Relaxed point defects in CsPrSe2 (R-3m)

Each is one defect in a periodic cell, named by the atoms that it adds and removes. Nearby atoms may have rearranged, and its site needn't be the most stable one. Unless it was free, the lattice is the bulk crystal's, which may come from another functional.

One interstitial Al atom (AlCs12Pr12Se24, charge -1), relaxed in HSE06:
49
Lattice="-8.7694 2.5315 -8.3494 -2.1923 -8.8602 -8.3494 -10.9617 1.2657 8.3494" pbc="T T T"
Pr -10.945 -3.832 -12.506
Se -6.591 -6.205 -11.018
Se -8.678 -2.6 -11.014
Se -10.961 -6.328 -10.886
Se -13.116 -2.552 -10.862
Al -6.556 -3.759 -9.928
Cs -17.525 -5.054 -8.337
Cs -13.139 -5.093 -8.347
Cs -15.325 -1.259 -8.345
Cs -10.912 -1.302 -8.326
Cs -8.837 2.496 -8.329
Cs -8.945 -5.171 -8.108
Cs -4.178 -5.184 -8.101
Cs -6.575 -1 -8.089
Se -19.835 -3.866 -5.911
Se -15.254 -3.864 -5.861
Se -13.159 -0.007 -5.769
Se -8.769 -7.614 -5.697
Se -4.409 -7.631 -5.694
Se -10.977 -3.791 -5.697
Se -6.563 -3.788 -5.651
Se -8.814 -0.005 -5.692
Pr -17.541 -2.538 -4.583
Pr -15.32 -6.312 -4.156
Pr -13.173 -2.54 -4.158
Pr -15.358 1.257 -4.158
Pr -6.598 1.293 -4.151
Pr -10.978 -6.336 -4.108
Pr -6.567 -6.321 -4.113
Pr -8.761 -2.527 -4.112
Pr -4.379 -2.529 -4.094
Pr -11.002 1.243 -4.11
Se -15.433 -1.317 -2.604
Se -13.156 -5.056 -2.522
Se -8.779 -5.068 -2.549
Se -10.982 -1.275 -2.526
Se -6.577 -1.226 -2.509
Se -2.147 -1.241 -2.532
Se -17.535 2.528 -2.526
Se -13.173 2.522 -2.525
Cs -10.951 -3.792 0.011
Cs -13.205 -0.029 0.038
Cs -8.79 0.024 0.004
Cs -4.388 0.052 0.023
Se -8.775 -2.424 2.498
Se -13.139 -2.524 2.644
Se -15.326 1.268 2.649
Se -10.975 1.257 2.602
Pr -10.934 -1.246 4.19
